Relaxed structures: Sr0.5Ca0.5ZrO3/Ca0.5Pb0.5ZrO3 on KTaO3(001)

Each layer is strained to the substrate's lattice, and an alloy is one ordered cell. In a superlattice, the layers' middles were held while the interfaces relaxed.

Bulk Ca0.5Pb0.5ZrO3, strained in its (001) plane, started from a⁻a⁻c⁻ tilts (Ca0.5Pb0.5ZrO3), relaxed in r2SCAN:
{"group": "P2/c", "cell": {"a": 5.643, "b": 5.643, "c": 8.365, "beta": 90.1}, "sites": [["Ca", "2e", 0, 0.488, 0.25], ["O", "2e", 0, 0.0697, 0.25], ["O", "2f", 0.5, 0.4479, 0.25], ["O", "4g", 0.1831, 0.3167, 0.5304], ["O", "4g", 0.3076, 0.192, 0.9768], ["Pb", "2f", 0.5, 0.0097, 0.25], ["Zr", "2a", 0, 0, 0], ["Zr", "2b", 0.5, 0.5, 0]]}

A superlattice of the two layers (11 Ca, 72 O, 6 Pb, 7 Sr and 24 Zr atoms), relaxed in r2SCAN:
120
Lattice="5.643 0 0 0 5.643 0 0 0 49.5844" pbc="T T T"
Zr 5.631 0.029 0.008
O 4.482 3.956 0.302
O 3.84 1.037 0.376
Pb 5.62 2.738 2.042
O 0.518 0.005 2.07
O 2.427 3.032 2.072
Ca 2.849 5.406 2.094
O 3.898 1.073 3.755
O 4.513 3.956 3.802
Zr 0.002 0.009 4.142
Zr 2.824 2.813 4.139
O 1.138 1.683 4.472
O 1.748 4.556 4.53
Ca 2.796 0.207 6.209
O 3.226 2.583 6.216
Pb 0.025 2.968 6.217
O 5.13 5.635 6.214
O 1.742 4.559 7.886
O 1.134 1.686 7.972
Zr 0 0 8.288
Zr 2.821 2.821 8.288
O 4.509 3.957 8.605
O 3.901 1.084 8.69
Pb 5.62 2.681 10.361
O 2.422 3.065 10.361
Ca 2.848 5.436 10.361
O 0.514 5.64 10.361
O 3.901 1.084 12.031
O 4.509 3.957 12.116
Zr 0 0 12.433
Zr 2.821 2.821 12.433
O 1.134 1.686 12.749
O 1.742 4.559 12.835
O 5.129 0.003 14.505
Ca 2.795 0.207 14.505
O 3.221 2.578 14.505
Pb 0.023 2.962 14.505
O 1.743 4.558 16.174
O 1.128 1.689 16.25
Zr 5.637 0.001 16.562
Zr 2.823 2.817 16.566
O 4.515 3.948 16.884
O 3.891 1.073 16.965
O 0.504 0.024 18.622
Pb 5.628 2.688 18.634
O 2.428 3.04 18.625
Ca 2.832 5.424 18.646
O 3.89 1.078 20.337
O 4.496 3.968 20.39
Zr 2.817 2.824 20.695
Zr 0.004 5.639 20.68
O 1.131 1.69 21.042
O 1.722 4.544 20.953
Sr 2.782 0.174 22.781
O 3.187 2.754 22.795
Pb 0.011 2.906 22.82
O 5.279 5.609 22.791
O 1.131 1.697 24.603
O 1.76 4.569 24.644
Zr 2.825 2.823 24.916
Zr 0.003 5.614 24.891
O 3.959 1.132 25.147
O 4.539 3.931 25.357
O 0.391 0.245 26.948
Ca 5.641 2.591 26.949
Sr 2.856 5.459 26.942
O 2.314 2.863 26.952
O 4.552 3.912 28.557
O 3.931 1.107 28.738
Zr 2.827 2.826 29.002
Zr 0.001 5.634 28.997
O 1.726 4.54 29.261
O 1.104 1.719 29.432
Ca 0.012 3.019 31.043
O 5.242 5.364 31.049
Sr 2.787 0.205 31.051
O 3.337 2.795 31.05
O 1.099 1.723 32.651
O 1.722 4.541 32.848
Zr 0 0 33.097
Zr 2.821 2.821 33.097
O 3.921 1.102 33.347
O 4.544 3.92 33.544
O 0.393 0.276 35.158
Ca 5.635 2.625 35.158
O 2.314 2.843 35.158
Sr 2.859 5.444 35.158
O 4.544 3.92 36.773
O 3.921 1.102 36.969
Zr 0 0 37.219
Zr 2.821 2.821 37.219
O 1.722 4.541 37.469
O 1.099 1.723 37.666
Sr 2.784 0.199 39.28
O 3.329 2.8 39.28
Ca 0.008 3.018 39.28
O 5.25 5.367 39.28
O 1.097 1.721 40.896
O 1.718 4.538 41.087
Zr 2.819 2.82 41.342
Zr 5.641 5.642 41.343
O 3.917 1.099 41.592
O 4.542 3.918 41.792
O 0.394 0.272 43.405
Ca 5.631 2.627 43.412
O 2.309 2.853 43.404
Sr 2.853 5.435 43.397
O 4.534 3.923 45.032
O 3.908 1.096 45.185
Zr 5.633 0.014 45.47
Zr 2.821 2.812 45.464
O 1.69 4.515 45.752
O 1.094 1.723 45.904
Sr 2.77 0.179 47.53
O 3.353 2.741 47.526
Ca 0.031 3.077 47.519
O 5.219 5.422 47.525
O 1.094 1.695 49.104
O 1.627 4.457 49.245
Zr 2.809 2.807 49.562
